Relaxed surfaces of Fe3Sn (P63/mmc)

Miller indices refer to the conventional cell with roughly a = 5.5 Å, c = 4.4 Å. A slab's termination, or an adsorbate's site, needn't be the most stable one. Unless it was free, the lattice is the bulk crystal's, which may come from another functional.

A (0001) slab with H added as an adsorbate (Fe36HSn12, net moment 90.5 μB), relaxed in RPBE with the first 24 atoms held:
49
Lattice="0 9.5896 0 -8.3048 4.7948 0 0 0 20.8085" pbc="T T F"
Sn -2.768 1.598 5.54
Sn -5.537 6.393 5.54
Sn 0 6.393 5.54
Fe 0 1.488 5.973
Fe -7.016 4.051 5.973
Fe -4.057 4.051 5.973
Fe -1.48 4.051 5.973
Fe -2.768 6.283 5.973
Fe -6.825 8.846 5.973
Fe -4.248 8.846 5.973
Fe -1.289 8.846 5.973
Fe -5.537 11.077 5.973
Fe -1.262 0.729 8.022
Fe -2.768 3.337 8.022
Fe -7.042 5.524 8.022
Fe -4.031 5.524 8.022
Fe -1.506 5.524 8.022
Fe -5.537 8.132 8.022
Fe 0 8.132 8.022
Fe -6.799 10.318 8.022
Fe -4.274 10.318 8.022
Sn -5.537 3.197 8.126
Sn 0 3.197 8.126
Sn -2.768 7.991 8.126
Sn -2.768 1.598 10.137
Sn -5.536 6.393 10.203
Sn 0 6.393 10.203
Fe -0.013 1.455 10.299
Fe -7.045 4.067 10.27
Fe -4.021 4.055 10.299
Fe -1.515 4.055 10.299
Fe -2.768 6.25 10.27
Fe -6.796 8.862 10.27
Fe -4.269 8.874 10.299
Fe -1.267 8.874 10.299
Fe -5.523 11.044 10.299
Fe -7.072 5.535 12.326
Fe -4.025 5.492 12.326
Fe -1.511 5.492 12.326
Fe -5.512 8.152 12.326
Fe -0.025 8.152 12.326
Fe -6.768 10.329 12.326
Fe -1.379 0.796 12.378
Fe -2.768 3.202 12.378
Fe -4.157 10.386 12.378
Sn -5.567 3.214 12.736
Sn -8.274 8.009 12.737
Sn -2.768 7.956 12.737
H -2.768 1.598 13.229

A (0001) slab with H added as an adsorbate (Fe36HSn12, net moment 90.1 μB), relaxed in RPBE with the first 24 atoms held:
49
Lattice="0 9.5896 0 -8.3048 4.7948 0 0 0 20.8085" pbc="T T F"
Sn -2.768 1.598 5.54
Sn -5.537 6.393 5.54
Sn 0 6.393 5.54
Fe 0 1.488 5.973
Fe -7.016 4.051 5.973
Fe -4.057 4.051 5.973
Fe -1.48 4.051 5.973
Fe -2.768 6.283 5.973
Fe -6.825 8.846 5.973
Fe -4.248 8.846 5.973
Fe -1.289 8.846 5.973
Fe -5.537 11.077 5.973
Fe -1.262 0.729 8.022
Fe -2.768 3.337 8.022
Fe -7.042 5.524 8.022
Fe -4.031 5.524 8.022
Fe -1.506 5.524 8.022
Fe -5.537 8.132 8.022
Fe 0 8.132 8.022
Fe -6.799 10.318 8.022
Fe -4.274 10.318 8.022
Sn -5.537 3.197 8.126
Sn 0 3.197 8.126
Sn -2.768 7.991 8.126
Sn -2.757 1.592 10.196
Sn -5.548 6.387 10.196
Sn 0 6.406 10.196
Fe 0 1.457 10.289
Fe -7.043 4.066 10.289
Fe -4.021 4.061 10.277
Fe -1.506 4.077 10.277
Fe -2.777 6.247 10.277
Fe -6.799 8.871 10.277
Fe -4.283 8.856 10.277
Fe -1.262 8.861 10.289
Fe -5.527 11.042 10.277
Fe -2.752 3.304 12.322
Fe -4.067 5.527 12.322
Fe -1.485 5.554 12.322
Fe -5.552 8.099 12.322
Fe -6.82 10.349 12.322
Fe -4.237 10.321 12.322
Fe -1.273 0.735 12.376
Fe -7.032 5.53 12.376
Fe 0 8.119 12.376
Sn -5.514 3.184 12.738
Sn 0 3.222 12.738
Sn -2.791 7.978 12.738
H 0 0 13.364

A (0001) slab with Cl added as an adsorbate (ClFe36Sn12, net moment 90.1 μB), relaxed in RPBE with the first 24 atoms held:
49
Lattice="0 9.5896 0 -8.3048 4.7948 0 0 0 20.8085" pbc="T T F"
Sn -2.768 1.598 5.54
Sn -5.537 6.393 5.54
Sn 0 6.393 5.54
Fe 0 1.488 5.973
Fe -7.016 4.051 5.973
Fe -4.057 4.051 5.973
Fe -1.48 4.051 5.973
Fe -2.768 6.283 5.973
Fe -6.825 8.846 5.973
Fe -4.248 8.846 5.973
Fe -1.289 8.846 5.973
Fe -5.537 11.077 5.973
Fe -1.262 0.729 8.022
Fe -2.768 3.337 8.022
Fe -7.042 5.524 8.022
Fe -4.031 5.524 8.022
Fe -1.506 5.524 8.022
Fe -5.537 8.132 8.022
Fe 0 8.132 8.022
Fe -6.799 10.318 8.022
Fe -4.274 10.318 8.022
Sn -5.537 3.197 8.126
Sn 0 3.197 8.126
Sn -2.768 7.991 8.126
Sn -2.768 1.598 10.173
Sn -5.537 6.393 10.202
Sn 0 6.393 10.173
Fe -7.026 4.077 10.296
Fe -4.047 4.077 10.296
Fe -1.534 4.082 10.265
Fe -8.287 6.261 10.296
Fe -2.786 6.261 10.296
Fe -6.797 8.841 10.296
Fe -4.276 8.841 10.296
Fe -1.235 8.877 10.265
Fe -5.537 11.015 10.265
Fe -1.271 0.776 12.315
Fe -2.805 3.306 12.315
Fe -1.498 5.571 12.315
Fe -6.844 10.302 12.315
Fe -4.229 10.302 12.315
Fe -8.268 12.896 12.315
Fe -7.039 5.526 12.409
Fe -4.034 5.526 12.409
Fe -5.537 8.128 12.409
Sn -0.079 3.242 12.688
Sn -2.69 8.037 12.688
Sn -5.537 12.695 12.688
Cl -5.537 6.393 14.162
